Relaxed surfaces of VGe2GaLi8Zn4S16 (P-42m)

Miller indices refer to the conventional cell with roughly a = 10.9 Å, c = 5.3 Å. A slab's termination, or an adsorbate's site, needn't be the most stable one. Unless it was free, the lattice is the bulk crystal's, which may come from another functional.

A (110) slab (2 Ga, 4 Ge, 16 Li, 32 S, 2 V and 8 Zn atoms), relaxed in r2SCAN+rVV10 with the first 24 atoms held:
64
Lattice="5.274 0 0 0 15.3809 0 0 0 29.966" pbc="T T F"
S 1.226 0 12.896
S 1.32 7.69 13.036
Li 2.637 1.923 13.061
S 1.262 3.858 13.139
Zn 2.637 5.755 13.073
Zn 2.637 9.626 13.073
S 1.262 11.523 13.139
Li 2.637 13.458 13.061
Li 0.023 0 14.951
S 4.012 2.001 14.996
Ge 0 3.845 14.983
S 4.012 5.689 14.97
Li 0.023 7.69 15.015
S 4.012 9.692 14.97
Ge 0 11.536 14.983
S 4.012 13.38 14.996
S 1.262 3.833 16.827
S 1.262 11.548 16.827
S 1.32 0 16.93
Zn 2.637 1.936 16.893
Li 2.637 5.768 16.905
Li 2.637 9.613 16.905
Zn 2.637 13.445 16.893
S 1.226 7.69 17.07
S 3.956 13.087 7.032
S 3.889 9.461 7.317
Li 0.185 14.747 7.496
Ge 4.81 11.286 7.796
S 1.32 3.878 8.935
S 1.255 11.442 9.114
Li 2.657 13.452 9.132
S 1.112 7.634 9.2
S 1.335 0.056 9.332
Zn 2.544 9.378 9.255
Li 2.62 2.124 9.357
Zn 2.269 5.692 9.614
Li 0.124 3.854 10.921
S 4.145 1.744 11.147
S 3.907 9.611 11.136
S 4.072 13.628 11.07
V 0.058 15.37 11.102
S 3.969 5.8 11.169
Ga 5.24 7.712 11.155
Li 5.255 11.548 11.184
Ga 5.24 0.022 18.811
S 3.907 1.921 18.83
Li 5.255 3.858 18.782
S 4.145 9.434 18.819
S 3.969 13.491 18.797
S 4.072 5.938 18.896
V 0.058 7.68 18.864
Li 0.124 11.545 19.045
Zn 2.269 13.383 20.352
S 1.335 7.747 20.634
Li 2.62 9.814 20.609
Zn 2.544 1.688 20.711
Li 2.657 5.761 20.834
S 1.112 15.324 20.766
S 1.255 3.751 20.852
S 1.32 11.569 21.031
Ge 4.81 3.595 22.17
Li 0.185 7.056 22.47
S 3.889 1.771 22.649
S 3.956 5.397 22.934

A (110) slab (3 Ga, 6 Ge, 24 Li, 48 S, 3 V and 12 Zn atoms), relaxed in r2SCAN+rVV10 with the first 40 atoms held:
96
Lattice="5.274 0 0 0 15.3809 0 0 0 37.6564" pbc="T T F"
Li 0.023 0 14.951
S 4.012 2.001 14.996
Ge 0 3.845 14.983
S 4.012 5.689 14.97
Li 0.023 7.69 15.015
S 4.012 9.692 14.97
Ge 0 11.536 14.983
S 4.012 13.38 14.996
S 1.262 3.833 16.827
S 1.262 11.548 16.827
S 1.32 0 16.93
Zn 2.637 1.936 16.893
Li 2.637 5.768 16.905
Li 2.637 9.613 16.905
Zn 2.637 13.445 16.893
S 1.226 7.69 17.07
Ga 0 0 18.828
S 3.954 1.898 18.828
Li 5.251 3.877 18.828
S 4.048 5.932 18.828
V 0 7.69 18.828
S 4.048 9.448 18.828
Li 5.251 11.504 18.828
S 3.954 13.483 18.828
S 1.226 7.69 20.586
S 1.32 0 20.726
Zn 2.637 1.936 20.764
S 1.262 3.833 20.829
Li 2.637 5.768 20.751
Li 2.637 9.613 20.751
S 1.262 11.548 20.829
Zn 2.637 13.445 20.764
Li 0.023 7.69 22.642
Li 0.023 0 22.705
S 4.012 2.001 22.661
Ge 0 3.845 22.673
S 4.012 5.689 22.686
S 4.012 9.692 22.686
Ge 0 11.536 22.673
S 4.012 13.38 22.661
S 3.956 13.038 7.001
S 3.879 9.418 7.33
Li 0.165 14.708 7.486
Ge 4.802 11.245 7.792
S 1.329 3.871 8.935
S 1.25 11.418 9.107
Li 2.651 13.428 9.096
S 1.093 7.628 9.226
S 1.354 0.053 9.284
Li 2.643 2.12 9.335
Zn 2.542 9.358 9.273
Zn 2.256 5.691 9.626
Li 0.097 3.853 10.896
S 4.101 13.601 11.011
S 4.163 1.718 11.128
V 0.083 15.349 11.061
S 3.951 5.797 11.183
Ga 5.226 7.705 11.182
S 3.89 9.604 11.162
Li 5.268 11.519 11.186
S 1.265 15.337 12.841
Li 2.65 1.955 13.033
Li 2.712 13.428 13.002
S 1.22 3.851 13.116
Zn 2.622 5.726 13.093
S 1.311 7.685 13.064
Zn 2.607 9.609 13.105
S 1.271 11.532 13.153
S 1.22 3.851 24.541
S 1.271 11.532 24.504
Li 2.65 1.955 24.624
Zn 2.622 5.726 24.563
S 1.311 7.685 24.593
Zn 2.607 9.609 24.551
Li 2.712 13.428 24.655
S 1.265 15.337 24.815
S 4.163 1.718 26.528
S 3.951 5.797 26.473
Ga 5.226 7.705 26.474
S 3.89 9.604 26.494
Li 5.268 11.519 26.47
S 4.101 13.601 26.645
V 0.083 15.349 26.595
Li 0.097 3.853 26.761
Zn 2.256 5.691 28.031
Li 2.643 2.12 28.322
S 1.354 0.053 28.373
S 1.093 7.628 28.431
Zn 2.542 9.358 28.384
S 1.25 11.418 28.549
Li 2.651 13.428 28.561
S 1.329 3.871 28.721
Ge 4.802 11.245 29.864
Li 0.165 14.708 30.171
S 3.879 9.418 30.326
S 3.956 13.038 30.655
